Relaxed structures from a DFT study of RhCp(CO)2 adsorbed on Rh(111) precovered with 5.7 NH per nm²

They can include metastable forms and reference structures, such as a clean host or a free molecule. Learned potentials proposed many of the starting structures, and made any amorphous part.

A slab (C7H14N9O2Rh101), relaxed in rev-vdW-DF2 with the first 50 atoms held:
133
Lattice="13.4753 0 0 -6.7377 11.67 0 0 0 27.5" pbc="T T F"
Rh 0 1.556 6
Rh 2.695 1.556 6
Rh 5.39 1.556 6
Rh 8.085 1.556 6
Rh 10.78 1.556 6
Rh -1.347 3.89 6
Rh 1.348 3.89 6
Rh 4.043 3.89 6
Rh 6.738 3.89 6
Rh 9.433 3.89 6
Rh -2.695 6.224 6
Rh 0 6.224 6
Rh 2.695 6.224 6
Rh 5.39 6.224 6
Rh 8.085 6.224 6
Rh -4.043 8.558 6
Rh -1.347 8.558 6
Rh 1.348 8.558 6
Rh 4.043 8.558 6
Rh 6.738 8.558 6
Rh -5.39 10.892 6
Rh -2.695 10.892 6
Rh 0 10.892 6
Rh 2.695 10.892 6
Rh 5.39 10.892 6
Rh 1.348 0.778 8.2
Rh 4.043 0.778 8.2
Rh 6.738 0.778 8.2
Rh 9.433 0.778 8.2
Rh 12.128 0.778 8.2
Rh 0 3.112 8.2
Rh 2.695 3.112 8.2
Rh 5.39 3.112 8.2
Rh 8.085 3.112 8.2
Rh 10.78 3.112 8.2
Rh -1.347 5.446 8.2
Rh 1.348 5.446 8.2
Rh 4.043 5.446 8.2
Rh 6.738 5.446 8.2
Rh 9.433 5.446 8.2
Rh -2.695 7.78 8.2
Rh 0 7.78 8.2
Rh 2.695 7.78 8.2
Rh 5.39 7.78 8.2
Rh 8.085 7.78 8.2
Rh -4.043 10.114 8.2
Rh -1.347 10.114 8.2
Rh 1.348 10.114 8.2
Rh 4.043 10.114 8.2
Rh 6.738 10.114 8.2
Rh 13.472 0 10.327
Rh 1.35 6.999 10.342
Rh -1.347 11.664 10.341
Rh 8.087 0.004 10.377
Rh 10.771 0.009 10.394
Rh 1.352 2.326 10.37
Rh 4.04 2.329 10.357
Rh 6.742 2.34 10.36
Rh 9.429 2.336 10.369
Rh 12.101 2.324 10.406
Rh -2.683 4.673 10.36
Rh 0.004 4.666 10.364
Rh 2.695 4.668 10.397
Rh 5.384 4.674 10.368
Rh 8.082 4.668 10.356
Rh -4.037 7.01 10.356
Rh -1.322 6.993 10.414
Rh 4.043 6.999 10.374
Rh 6.735 7 10.399
Rh -2.695 9.334 10.36
Rh 0.008 9.328 10.358
Rh 5.392 9.346 10.354
Rh 8.077 9.337 10.363
Rh 2.696 9.361 10.418
Rh -4.067 11.658 10.42
Rh -0.015 1.549 12.536
Rh 5.448 1.544 12.499
Rh 8.066 1.572 12.509
Rh 2.767 1.545 12.608
Rh -1.341 3.889 12.558
Rh 6.742 3.85 12.58
Rh 9.437 3.9 12.614
Rh 8.138 6.189 12.575
Rh -2.7 6.273 12.622
Rh 2.669 6.251 12.575
Rh -4.036 8.571 12.575
Rh -1.382 8.57 12.616
Rh 1.368 8.577 12.585
Rh 4.08 8.575 12.563
Rh -2.657 10.946 12.61
Rh 0.02 10.88 12.617
Rh 5.382 10.917 12.587
Rh 1.348 3.858 12.715
Rh 4.05 3.885 12.725
Rh 5.388 6.208 12.719
Rh 6.75 8.529 12.723
Rh -5.337 10.918 12.746
Rh 10.774 1.622 12.774
Rh -0.04 6.252 12.774
Rh 2.705 10.852 12.758
N 13.422 0.081 13.81
N 1.424 7.094 13.85
N 2.705 3.026 13.908
N -0.094 4.583 13.882
N 5.488 4.604 13.893
N 9.457 5.448 13.856
N 5.314 7.814 13.893
N -5.288 9.276 13.879
N -1.345 10.129 13.852
C 11.003 1.619 14.697
C 3.016 10.652 14.669
H 13.325 0.162 14.832
Rh 9.101 0.905 14.871
H 2.686 3.002 14.935
H -0.151 4.511 14.906
H 5.502 4.593 14.922
H 9.441 5.455 14.883
H 1.506 7.127 14.874
H 5.227 7.886 14.914
H -5.243 9.254 14.906
H -1.347 10.116 14.878
H 6.039 1.225 15.152
H 7.527 3.467 15.409
O 11.798 1.889 15.542
O 3.334 9.857 15.495
C 6.948 1.327 15.745
C 7.725 2.513 15.89
C 7.604 0.287 16.474
H 0.54 10.921 16.545
C 8.844 2.206 16.73
H 9.636 2.895 17.013
C 8.764 0.837 17.112
H 9.466 0.299 17.742

A slab (C7H14N9O2Rh101), relaxed in rev-vdW-DF2 with the first 50 atoms held:
133
Lattice="13.4753 0 0 -6.7377 11.67 0 0 0 27.5" pbc="T T F"
Rh 0 1.556 6
Rh 2.695 1.556 6
Rh 5.39 1.556 6
Rh 8.085 1.556 6
Rh 10.78 1.556 6
Rh -1.347 3.89 6
Rh 1.348 3.89 6
Rh 4.043 3.89 6
Rh 6.738 3.89 6
Rh 9.433 3.89 6
Rh -2.695 6.224 6
Rh 0 6.224 6
Rh 2.695 6.224 6
Rh 5.39 6.224 6
Rh 8.085 6.224 6
Rh -4.043 8.558 6
Rh -1.347 8.558 6
Rh 1.348 8.558 6
Rh 4.043 8.558 6
Rh 6.738 8.558 6
Rh -5.39 10.892 6
Rh -2.695 10.892 6
Rh 0 10.892 6
Rh 2.695 10.892 6
Rh 5.39 10.892 6
Rh 1.348 0.778 8.2
Rh 4.043 0.778 8.2
Rh 6.738 0.778 8.2
Rh 9.433 0.778 8.2
Rh 12.128 0.778 8.2
Rh 0 3.112 8.2
Rh 2.695 3.112 8.2
Rh 5.39 3.112 8.2
Rh 8.085 3.112 8.2
Rh 10.78 3.112 8.2
Rh -1.347 5.446 8.2
Rh 1.348 5.446 8.2
Rh 4.043 5.446 8.2
Rh 6.738 5.446 8.2
Rh 9.433 5.446 8.2
Rh -2.695 7.78 8.2
Rh 0 7.78 8.2
Rh 2.695 7.78 8.2
Rh 5.39 7.78 8.2
Rh 8.085 7.78 8.2
Rh -4.043 10.114 8.2
Rh -1.347 10.114 8.2
Rh 1.348 10.114 8.2
Rh 4.043 10.114 8.2
Rh 6.738 10.114 8.2
Rh 2.695 4.671 10.342
Rh 0.004 9.333 10.338
Rh 5.387 9.334 10.341
Rh 0.002 0.002 10.373
Rh 2.694 0.001 10.355
Rh 5.39 0.001 10.364
Rh -1.339 2.329 10.38
Rh 1.347 2.331 10.374
Rh 4.026 2.322 10.409
Rh 6.733 2.337 10.362
Rh 9.429 2.339 10.366
Rh 0.01 4.661 10.354
Rh 5.383 4.662 10.364
Rh 8.087 4.668 10.394
Rh 10.774 4.67 10.366
Rh -1.347 7.003 10.371
Rh 1.348 7.002 10.405
Rh 4.042 7.002 10.405
Rh 6.74 7.012 10.364
Rh 9.427 7.006 10.363
Rh -2.696 9.335 10.365
Rh 2.694 9.334 10.404
Rh -5.388 9.36 10.412
Rh 1.347 11.668 10.37
Rh 4.053 11.665 10.352
Rh -0.013 1.562 12.538
Rh 9.459 3.876 12.511
Rh -2.707 10.894 12.505
Rh 5.397 1.532 12.551
Rh 10.829 1.568 12.603
Rh -1.334 3.839 12.604
Rh 1.352 3.855 12.603
Rh 4.008 3.885 12.56
Rh -0.058 6.174 12.584
Rh 5.451 6.189 12.565
Rh -4.021 8.574 12.561
Rh -1.349 8.595 12.581
Rh 6.722 8.593 12.557
Rh -0.033 10.874 12.58
Rh 5.418 10.907 12.601
Rh 2.708 10.964 12.579
Rh 8.091 1.555 12.729
Rh 6.732 3.874 12.731
Rh -2.695 6.223 12.728
Rh 2.692 6.212 12.712
Rh 8.097 6.242 12.728
Rh 1.334 8.564 12.713
Rh 4.049 8.565 12.711
Rh 2.748 1.532 12.761
Rh -5.356 10.868 12.771
N 5.461 9.38 13.85
N 9.523 0.79 13.878
N 6.643 2.264 13.883
N 2.695 4.582 13.853
N -1.323 5.359 13.878
N 6.698 5.472 13.911
N -4.033 7.123 13.885
N 2.69 7.782 13.915
N -0.076 9.38 13.861
C 3.127 1.369 14.658
C -5.18 10.63 14.688
H 9.535 0.738 14.904
Rh 1.148 0.949 14.894
H 6.534 2.212 14.904
H 2.726 4.485 14.876
H -1.295 5.375 14.905
H 6.646 5.505 14.937
H -4.049 7.23 14.907
H 2.684 7.786 14.942
H -0.149 9.423 14.885
H 5.573 9.396 14.872
H 11.77 2.154 15.118
O 3.992 1.502 15.465
O -5.023 9.789 15.515
C -0.845 1.912 15.74
H 0.362 3.796 15.652
C 0.245 2.782 16.028
H 5.522 11.45 16.329
C 12.899 0.659 16.369
C 1.161 2.08 16.881
C 0.653 0.775 17.104
H 2.102 2.466 17.265
H -5.612 11.662 17.691

A slab (C7H14N9O2Rh101), relaxed in rev-vdW-DF2 with the first 50 atoms held:
133
Lattice="13.4753 0 0 -6.7377 11.67 0 0 0 27.5" pbc="T T F"
Rh 0 1.556 6
Rh 2.695 1.556 6
Rh 5.39 1.556 6
Rh 8.085 1.556 6
Rh 10.78 1.556 6
Rh -1.347 3.89 6
Rh 1.348 3.89 6
Rh 4.043 3.89 6
Rh 6.738 3.89 6
Rh 9.433 3.89 6
Rh -2.695 6.224 6
Rh 0 6.224 6
Rh 2.695 6.224 6
Rh 5.39 6.224 6
Rh 8.085 6.224 6
Rh -4.043 8.558 6
Rh -1.347 8.558 6
Rh 1.348 8.558 6
Rh 4.043 8.558 6
Rh 6.738 8.558 6
Rh -5.39 10.892 6
Rh -2.695 10.892 6
Rh 0 10.892 6
Rh 2.695 10.892 6
Rh 5.39 10.892 6
Rh 1.348 0.778 8.2
Rh 4.043 0.778 8.2
Rh 6.738 0.778 8.2
Rh 9.433 0.778 8.2
Rh 12.128 0.778 8.2
Rh 0 3.112 8.2
Rh 2.695 3.112 8.2
Rh 5.39 3.112 8.2
Rh 8.085 3.112 8.2
Rh 10.78 3.112 8.2
Rh -1.347 5.446 8.2
Rh 1.348 5.446 8.2
Rh 4.043 5.446 8.2
Rh 6.738 5.446 8.2
Rh 9.433 5.446 8.2
Rh -2.695 7.78 8.2
Rh 0 7.78 8.2
Rh 2.695 7.78 8.2
Rh 5.39 7.78 8.2
Rh 8.085 7.78 8.2
Rh -4.043 10.114 8.2
Rh -1.347 10.114 8.2
Rh 1.348 10.114 8.2
Rh 4.043 10.114 8.2
Rh 6.738 10.114 8.2
Rh 2.694 -0.001 10.348
Rh -2.698 4.677 10.345
Rh -0.005 9.333 10.343
Rh 0.004 0.001 10.352
Rh 1.341 2.332 10.367
Rh 4.045 2.331 10.359
Rh 6.756 2.327 10.36
Rh 9.439 2.331 10.371
Rh 12.107 2.325 10.38
Rh -0.005 4.666 10.355
Rh 2.707 4.666 10.383
Rh 5.393 4.687 10.386
Rh 8.089 4.669 10.383
Rh -1.345 7.001 10.406
Rh 1.349 7.007 10.373
Rh 4.041 7.002 10.352
Rh 6.738 7.008 10.359
Rh 9.427 6.994 10.368
Rh -5.385 9.339 10.408
Rh -2.69 9.35 10.373
Rh 5.389 9.326 10.363
Rh 2.69 9.356 10.395
Rh -1.345 11.665 10.386
Rh 1.352 11.663 10.373
Rh 4.045 11.663 10.391
Rh 8.141 1.52 12.544
Rh 0.008 1.629 12.509
Rh 4.007 8.53 12.543
Rh 5.453 1.547 12.604
Rh 2.668 1.586 12.604
Rh 1.372 3.848 12.615
Rh 4.087 3.838 12.607
Rh 6.776 3.849 12.612
Rh -1.353 3.863 12.587
Rh 9.408 3.861 12.596
Rh 0.043 6.179 12.575
Rh 8.059 6.188 12.551
Rh -3.973 8.525 12.563
Rh 1.324 8.59 12.569
Rh 0.003 10.937 12.602
Rh 5.435 10.871 12.564
Rh -2.698 10.957 12.581
Rh 10.842 1.524 12.715
Rh -2.692 6.207 12.727
Rh 2.677 6.189 12.706
Rh -1.338 8.567 12.728
Rh 6.792 8.569 12.739
Rh 2.749 10.841 12.75
Rh -5.371 10.908 12.736
Rh 5.395 6.233 12.755
N 5.42 3.087 13.85
N 10.778 4.559 13.84
N 2.774 0.087 13.867
N 1.286 5.367 13.875
N 6.87 6.948 13.897
N 3.98 7.08 13.866
N -2.734 7.8 13.912
N 0.072 9.406 13.851
N 6.684 10.174 13.907
C 11.312 1.305 14.596
C 3.105 10.586 14.648
H 2.821 0.137 14.892
Rh 9.356 0.869 14.904
H 5.369 3.121 14.875
H 10.812 4.474 14.864
H 1.252 5.348 14.9
H 6.898 6.92 14.925
H 3.972 7.218 14.885
H -2.778 7.834 14.938
H 0.16 9.423 14.875
H 6.602 10.237 14.93
H 6.356 1.08 15.415
O 12.226 1.414 15.351
H 7.734 3.422 15.37
O 3.397 9.756 15.451
C 7.292 1.289 15.93
C 8.016 2.518 15.906
C 8.052 0.349 16.694
C 9.221 2.327 16.653
H 9.997 3.071 16.819
H 1.039 10.985 16.892
C 9.238 0.992 17.162
H 10.019 0.543 17.769

A slab (C7H14N9O2Rh101), relaxed in rev-vdW-DF2 with the first 50 atoms held:
133
Lattice="13.4753 0 0 -6.7377 11.67 0 0 0 27.5" pbc="T T F"
Rh 0 1.556 6
Rh 2.695 1.556 6
Rh 5.39 1.556 6
Rh 8.085 1.556 6
Rh 10.78 1.556 6
Rh -1.347 3.89 6
Rh 1.348 3.89 6
Rh 4.043 3.89 6
Rh 6.738 3.89 6
Rh 9.433 3.89 6
Rh -2.695 6.224 6
Rh 0 6.224 6
Rh 2.695 6.224 6
Rh 5.39 6.224 6
Rh 8.085 6.224 6
Rh -4.043 8.558 6
Rh -1.347 8.558 6
Rh 1.348 8.558 6
Rh 4.043 8.558 6
Rh 6.738 8.558 6
Rh -5.39 10.892 6
Rh -2.695 10.892 6
Rh 0 10.892 6
Rh 2.695 10.892 6
Rh 5.39 10.892 6
Rh 1.348 0.778 8.2
Rh 4.043 0.778 8.2
Rh 6.738 0.778 8.2
Rh 9.433 0.778 8.2
Rh 12.128 0.778 8.2
Rh 0 3.112 8.2
Rh 2.695 3.112 8.2
Rh 5.39 3.112 8.2
Rh 8.085 3.112 8.2
Rh 10.78 3.112 8.2
Rh -1.347 5.446 8.2
Rh 1.348 5.446 8.2
Rh 4.043 5.446 8.2
Rh 6.738 5.446 8.2
Rh 9.433 5.446 8.2
Rh -2.695 7.78 8.2
Rh 0 7.78 8.2
Rh 2.695 7.78 8.2
Rh 5.39 7.78 8.2
Rh 8.085 7.78 8.2
Rh -4.043 10.114 8.2
Rh -1.347 10.114 8.2
Rh 1.348 10.114 8.2
Rh 4.043 10.114 8.2
Rh 6.738 10.114 8.2
Rh 0.001 0.004 10.347
Rh 4.041 2.333 10.338
Rh -2.694 4.672 10.331
Rh 0.001 4.674 10.346
Rh 4.043 7.001 10.331
Rh -2.691 9.336 10.325
Rh 0.001 9.334 10.334
Rh 2.697 0.011 10.416
Rh 10.78 0.004 10.396
Rh 1.342 2.335 10.351
Rh 6.744 2.328 10.366
Rh 9.444 2.328 10.367
Rh 12.109 2.346 10.438
Rh 2.696 4.645 10.414
Rh 5.393 4.682 10.399
Rh 8.087 4.673 10.362
Rh -4.042 6.999 10.374
Rh -1.347 7.011 10.419
Rh 1.351 7.001 10.384
Rh 6.734 7.01 10.358
Rh -5.385 9.339 10.379
Rh 5.388 9.33 10.366
Rh 2.693 9.358 10.404
Rh -1.354 11.653 10.385
Rh 1.354 11.666 10.367
Rh 8.091 1.546 12.538
Rh 6.778 3.851 12.512
Rh 5.463 1.513 12.59
Rh 0.003 1.55 12.555
Rh 4.082 3.863 12.599
Rh 9.384 3.86 12.589
Rh -2.736 6.218 12.583
Rh 0.021 6.231 12.572
Rh 2.694 6.209 12.579
Rh 8.082 6.217 12.563
Rh -3.998 8.534 12.561
Rh 1.349 8.548 12.565
Rh 4.02 8.533 12.572
Rh -5.4 10.877 12.6
Rh -2.703 10.87 12.586
Rh 0.032 10.914 12.608
Rh 5.415 10.87 12.582
Rh 2.746 1.499 12.741
Rh -1.37 3.905 12.744
Rh 1.37 3.889 12.738
Rh 6.765 8.56 12.746
Rh 10.826 1.546 12.759
Rh 5.394 6.178 12.775
Rh -1.337 8.526 12.79
Rh 2.748 10.844 12.753
N 1.288 2.229 13.85
N 4.206 2.336 13.844
N 10.633 4.701 13.836
N 3.935 7.025 13.844
N 0.127 9.375 13.848
N 0.027 4.784 13.878
N 6.856 6.938 13.896
N -2.798 9.366 13.866
N 6.733 10.194 13.883
C 11.154 1.429 14.676
C 3.073 10.625 14.662
Rh 9.209 0.88 14.892
H 1.171 2.214 14.872
H 4.215 2.378 14.872
H 10.626 4.716 14.864
H 0.006 4.802 14.906
H 6.896 6.921 14.923
H 3.881 7.144 14.864
H -2.851 9.397 14.892
H 0.209 9.406 14.872
H 6.686 10.273 14.907
H 7.206 3.216 15.206
H 6.189 0.717 15.406
O 11.996 1.619 15.496
O 3.393 9.811 15.47
C 7.63 2.395 15.783
C 7.089 1.08 15.898
C 8.849 2.43 16.527
H 9.505 3.291 16.634
C 7.971 0.314 16.726
H 1.11 10.938 16.997
C 9.053 1.148 17.132
H 9.887 0.861 17.766

A slab (C7H14N9O2Rh101), relaxed in rev-vdW-DF2 with the first 50 atoms held:
133
Lattice="13.4753 0 0 -6.7377 11.67 0 0 0 27.5" pbc="T T F"
Rh 0 1.556 6
Rh 2.695 1.556 6
Rh 5.39 1.556 6
Rh 8.085 1.556 6
Rh 10.78 1.556 6
Rh -1.347 3.89 6
Rh 1.348 3.89 6
Rh 4.043 3.89 6
Rh 6.738 3.89 6
Rh 9.433 3.89 6
Rh -2.695 6.224 6
Rh 0 6.224 6
Rh 2.695 6.224 6
Rh 5.39 6.224 6
Rh 8.085 6.224 6
Rh -4.043 8.558 6
Rh -1.347 8.558 6
Rh 1.348 8.558 6
Rh 4.043 8.558 6
Rh 6.738 8.558 6
Rh -5.39 10.892 6
Rh -2.695 10.892 6
Rh 0 10.892 6
Rh 2.695 10.892 6
Rh 5.39 10.892 6
Rh 1.348 0.778 8.2
Rh 4.043 0.778 8.2
Rh 6.738 0.778 8.2
Rh 9.433 0.778 8.2
Rh 12.128 0.778 8.2
Rh 0 3.112 8.2
Rh 2.695 3.112 8.2
Rh 5.39 3.112 8.2
Rh 8.085 3.112 8.2
Rh 10.78 3.112 8.2
Rh -1.347 5.446 8.2
Rh 1.348 5.446 8.2
Rh 4.043 5.446 8.2
Rh 6.738 5.446 8.2
Rh 9.433 5.446 8.2
Rh -2.695 7.78 8.2
Rh 0 7.78 8.2
Rh 2.695 7.78 8.2
Rh 5.39 7.78 8.2
Rh 8.085 7.78 8.2
Rh -4.043 10.114 8.2
Rh -1.347 10.114 8.2
Rh 1.348 10.114 8.2
Rh 4.043 10.114 8.2
Rh 6.738 10.114 8.2
Rh 0 0.002 10.333
Rh 1.338 7.003 10.349
Rh 2.683 0.004 10.382
Rh 5.388 0.008 10.37
Rh 8.084 -0.001 10.389
Rh 10.782 0.002 10.364
Rh 1.342 2.327 10.361
Rh 4.049 2.336 10.363
Rh 6.74 2.335 10.353
Rh 9.43 2.334 10.359
Rh 12.127 2.331 10.392
Rh -2.694 4.671 10.367
Rh -0.001 4.666 10.386
Rh 2.689 4.673 10.36
Rh 5.389 4.664 10.39
Rh 8.083 4.666 10.372
Rh -4.042 7.006 10.354
Rh -1.348 7.006 10.396
Rh 4.037 7.002 10.367
Rh 6.74 6.997 10.364
Rh -2.714 9.338 10.37
Rh 0.002 9.333 10.355
Rh 2.694 9.332 10.379
Rh 5.39 9.342 10.354
Rh 8.077 9.34 10.396
Rh 9.423 3.902 12.501
Rh -0.037 1.581 12.611
Rh 2.751 1.556 12.612
Rh 5.41 1.584 12.604
Rh 10.757 1.601 12.617
Rh 1.36 3.833 12.612
Rh -1.341 3.862 12.62
Rh 4.022 3.957 12.619
Rh 6.726 3.95 12.607
Rh 2.682 6.244 12.589
Rh 5.372 6.219 12.634
Rh 8.086 6.192 12.624
Rh 6.712 8.545 12.593
Rh -4.092 8.571 12.614
Rh -1.361 8.626 12.582
Rh 1.382 8.606 12.585
Rh 4.057 8.619 12.615
Rh -5.351 10.893 12.61
Rh -2.725 10.932 12.643
Rh -0.019 10.86 12.604
Rh 2.701 10.881 12.621
Rh 5.399 10.912 12.604
Rh 8.075 1.561 12.732
Rh -2.696 6.24 12.716
Rh -0.004 6.231 12.703
N 0.021 0.008 13.804
N 2.721 3.1 13.849
N 1.411 7.086 13.81
N 5.37 7.794 13.848
N 9.491 0.748 13.871
N 6.674 2.424 13.856
N -1.355 5.374 13.896
N 9.354 7.045 13.862
N -1.377 10.143 13.856
H 13.467 0.007 14.83
H 1.512 7.164 14.842
H 9.536 0.714 14.897
H 6.607 2.44 14.881
H 2.721 3.074 14.875
H -1.368 5.376 14.924
H 9.308 7.08 14.887
H 5.388 7.845 14.874
H -1.35 10.105 14.882
H 3.844 5.536 15.43
H 1.279 4.808 15.747
C 3.294 5.528 16.373
C 1.948 5.144 16.54
O 3.534 9.961 16.488
C 2.999 8.964 16.722
O -0.48 8.879 17.032
Rh 2.127 7.373 17.131
C 0.517 8.293 17.087
C 3.793 5.943 17.666
C 1.606 5.33 17.932
H 4.807 6.282 17.867
H 0.638 5.112 18.377
C 2.771 5.752 18.639
H 2.846 5.943 19.704

A slab (C7H14N9O2Rh101), relaxed in rev-vdW-DF2 with the first 50 atoms held:
133
Lattice="13.4753 0 0 -6.7377 11.67 0 0 0 27.5" pbc="T T F"
Rh 0 1.556 6
Rh 2.695 1.556 6
Rh 5.39 1.556 6
Rh 8.085 1.556 6
Rh 10.78 1.556 6
Rh -1.347 3.89 6
Rh 1.348 3.89 6
Rh 4.043 3.89 6
Rh 6.738 3.89 6
Rh 9.433 3.89 6
Rh -2.695 6.224 6
Rh 0 6.224 6
Rh 2.695 6.224 6
Rh 5.39 6.224 6
Rh 8.085 6.224 6
Rh -4.043 8.558 6
Rh -1.347 8.558 6
Rh 1.348 8.558 6
Rh 4.043 8.558 6
Rh 6.738 8.558 6
Rh -5.39 10.892 6
Rh -2.695 10.892 6
Rh 0 10.892 6
Rh 2.695 10.892 6
Rh 5.39 10.892 6
Rh 1.348 0.778 8.2
Rh 4.043 0.778 8.2
Rh 6.738 0.778 8.2
Rh 9.433 0.778 8.2
Rh 12.128 0.778 8.2
Rh 0 3.112 8.2
Rh 2.695 3.112 8.2
Rh 5.39 3.112 8.2
Rh 8.085 3.112 8.2
Rh 10.78 3.112 8.2
Rh -1.347 5.446 8.2
Rh 1.348 5.446 8.2
Rh 4.043 5.446 8.2
Rh 6.738 5.446 8.2
Rh 9.433 5.446 8.2
Rh -2.695 7.78 8.2
Rh 0 7.78 8.2
Rh 2.695 7.78 8.2
Rh 5.39 7.78 8.2
Rh 8.085 7.78 8.2
Rh -4.043 10.114 8.2
Rh -1.347 10.114 8.2
Rh 1.348 10.114 8.2
Rh 4.043 10.114 8.2
Rh 6.738 10.114 8.2
Rh -2.696 4.67 10.34
Rh -0.002 9.335 10.34
Rh -0.001 0.005 10.357
Rh 2.693 0.002 10.374
Rh 8.089 0.001 10.376
Rh 10.78 0 10.381
Rh 1.344 2.336 10.362
Rh 4.039 2.336 10.366
Rh 6.749 2.328 10.381
Rh 9.434 2.33 10.376
Rh 12.11 2.321 10.408
Rh -0.007 4.662 10.364
Rh 2.698 4.667 10.393
Rh 5.387 4.67 10.366
Rh 8.095 4.662 10.354
Rh -1.347 7.002 10.411
Rh 1.349 7.01 10.364
Rh 4.039 7.004 10.362
Rh 6.735 7.002 10.374
Rh 9.434 6.995 10.381
Rh -5.383 9.332 10.364
Rh -2.689 9.339 10.381
Rh 5.385 9.334 10.357
Rh 2.697 9.358 10.408
Rh -1.337 11.664 10.354
Rh 8.07 1.565 12.538
Rh 4.075 3.871 12.511
Rh 0.015 1.57 12.553
Rh 5.438 1.56 12.602
Rh 6.758 3.847 12.602
Rh -1.386 3.888 12.558
Rh 9.433 3.862 12.603
Rh 0.056 6.191 12.564
Rh 8.031 6.222 12.592
Rh -4.022 8.546 12.591
Rh 4.038 8.538 12.553
Rh 1.33 8.593 12.558
Rh 6.781 8.586 12.6
Rh -5.393 10.841 12.6
Rh -2.721 10.94 12.592
Rh 0.025 10.906 12.603
Rh 5.416 10.877 12.597
Rh 10.832 1.529 12.742
Rh 2.7 1.551 12.728
Rh 1.349 3.879 12.729
Rh -2.704 6.217 12.725
Rh 2.705 6.228 12.73
Rh 5.397 6.222 12.728
Rh -1.346 8.569 12.725
Rh 2.745 10.86 12.742
N 4.13 0.78 13.874
N 1.266 2.276 13.889
N 10.78 4.58 13.853
N 6.779 5.369 13.874
N 1.298 5.474 13.915
N 4.052 7.102 13.889
N -2.757 7.816 13.902
N 0.077 9.38 13.853
N 6.735 10.115 13.855
C 11.18 1.407 14.656
C 3.024 10.62 14.656
H 4.139 0.74 14.9
Rh 9.226 0.897 14.885
H 1.157 2.232 14.91
H 10.823 4.478 14.876
H 6.819 5.382 14.9
H 1.253 5.501 14.94
H 4.036 7.218 14.91
H -2.807 7.845 14.927
H 0.186 9.394 14.876
H 6.708 10.131 14.881
H 6.528 2.457 15.056
O 12.034 1.592 15.464
O 3.291 9.787 15.464
C 7.29 2.016 15.697
H 8.75 3.693 15.96
H -0.174 11.585 15.958
C 7.313 0.673 16.174
C 8.466 2.665 16.175
C 8.474 0.512 17.006
C 9.184 1.738 17.007
H 10.125 1.931 17.514
H 2.039 11.269 17.513
